Relaxed surfaces of Rb2MgSiSe2Te2 (Fmm2)

Miller indices refer to the conventional cell with roughly a = 12.3 Å, b = 11.9 Å, c = 6.8 Å. A slab's termination, or an adsorbate's site, needn't be the most stable one. Unless it was free, the lattice is the bulk crystal's, which may come from another functional.

A (010) slab (3 Mg, 6 Rb, 6 Se, 3 Si and 6 Te atoms), relaxed in r2SCAN+rVV10:
24
Lattice="6.9156 0 0 -3.4578 6.1224 0 0 0 33.6823" pbc="T T F"
Rb -0.287 3.133 8.31
Te 1.94 5.973 8.892
Mg 3.328 0.056 10.878
Se 1.42 1.805 10.865
Si -3.395 6.077 10.895
Se -1.959 4.301 10.971
Te 5.337 0.006 12.834
Rb 0.007 3.072 13.854
Rb 3.462 3.077 13.89
Te 1.888 0.014 14.89
Si 3.518 0.015 16.841
Mg 6.756 0.016 16.841
Se 4.912 1.847 16.841
Se 1.453 4.304 16.841
Te 1.888 0.014 18.792
Rb 0.007 3.072 19.828
Rb 3.462 3.077 19.793
Te 5.337 0.006 20.848
Se -1.959 4.301 22.711
Mg 3.328 0.056 22.804
Se 1.42 1.805 22.817
Si -3.395 6.077 22.787
Te 1.94 5.973 24.791
Rb -0.287 3.133 25.372

A (100) slab (3 Mg, 6 Rb, 6 Se, 3 Si and 6 Te atoms), relaxed in r2SCAN+rVV10:
24
Lattice="6.8623 0 0 -3.3776 5.9735 0 0 0 34.2672" pbc="T T F"
Rb 4.219 1.511 8.198
Se 2.784 4.731 9.161
Te 2.488 0.377 11.004
Te -0.865 2.351 11.002
Mg 1.819 3.158 11.014
Si 3.48 5.931 11.006
Se 2.773 4.728 12.837
Rb 4.313 1.503 14.062
Rb -0.808 4.491 14.075
Se 1.025 1.748 15.299
Mg 0.097 0.157 17.134
Si 1.725 2.948 17.134
Te 4.232 3.376 17.134
Te 0.866 5.343 17.134
Se 1.025 1.748 18.969
Rb 4.313 1.503 20.206
Rb -0.808 4.491 20.192
Se 2.773 4.728 21.43
Te 2.488 0.377 23.264
Te -0.865 2.351 23.265
Mg 1.819 3.158 23.254
Si 3.48 5.931 23.261
Se 2.784 4.731 25.106
Rb 4.219 1.511 26.069

A (110) slab (3 Mg, 6 Rb, 6 Se, 3 Si and 6 Te atoms), relaxed in r2SCAN+rVV10:
24
Lattice="6.9156 0 0 0 8.5216 0 0 0 27.2184" pbc="T T F"
Te 5.376 7.189 7.859
Se 1.424 1.385 8.126
Si 0.042 0.013 9.314
Mg 3.302 0.012 9.254
Rb 3.394 4.331 9.336
Rb 6.866 4.315 9.513
Se 1.464 7.199 10.568
Te 5.308 1.349 10.74
Te 1.878 2.765 12.209
Se 4.894 5.437 12.329
Si 3.502 4.123 13.609
Mg 6.742 4.123 13.609
Rb 0.001 8.384 13.609
Rb 3.454 8.384 13.609
Se 4.894 2.809 14.889
Te 1.878 5.481 15.009
Te 5.308 6.897 16.479
Se 1.464 1.047 16.65
Rb 6.866 3.931 17.705
Rb 3.394 3.915 17.882
Si 0.042 8.232 17.905
Mg 3.302 8.234 17.964
Se 1.424 6.861 19.093
Te 5.376 1.057 19.359

A (010) slab (4 Mg, 8 Rb, 8 Se, 4 Si and 8 Te atoms), relaxed in r2SCAN+rVV10 with the first 12 atoms held:
32
Lattice="6.9156 0 0 -3.4578 6.1224 0 0 0 39.6098" pbc="T T F"
Si 3.504 0 16.841
Mg 6.735 0 16.841
Se 4.893 1.835 16.841
Se 1.435 4.287 16.841
Te 1.869 0 18.791
Rb -0.01 3.061 19.805
Rb 3.448 3.061 19.805
Te 5.326 0 20.819
Si 0.046 0 22.769
Mg 3.277 0 22.769
Se 1.435 1.835 22.769
Se -2.023 4.287 22.769
Rb -0.301 3.117 8.313
Te 1.921 5.959 8.895
Mg 3.309 0.039 10.882
Se 1.403 1.789 10.869
Si -3.413 6.062 10.897
Se -1.977 4.285 10.972
Te 1.861 6.112 12.837
Rb -0.011 3.056 13.855
Rb 3.444 3.061 13.891
Te -1.588 6.12 14.893
Te 1.87 6.12 24.717
Rb -0.014 3.061 25.719
Rb 3.446 3.056 25.755
Te -1.597 6.112 26.773
Se 1.48 4.285 28.638
Mg 6.767 0.039 28.728
Se 4.861 1.789 28.741
Si 0.045 6.062 28.713
Te -1.536 5.959 30.715
Rb 3.157 3.117 31.297
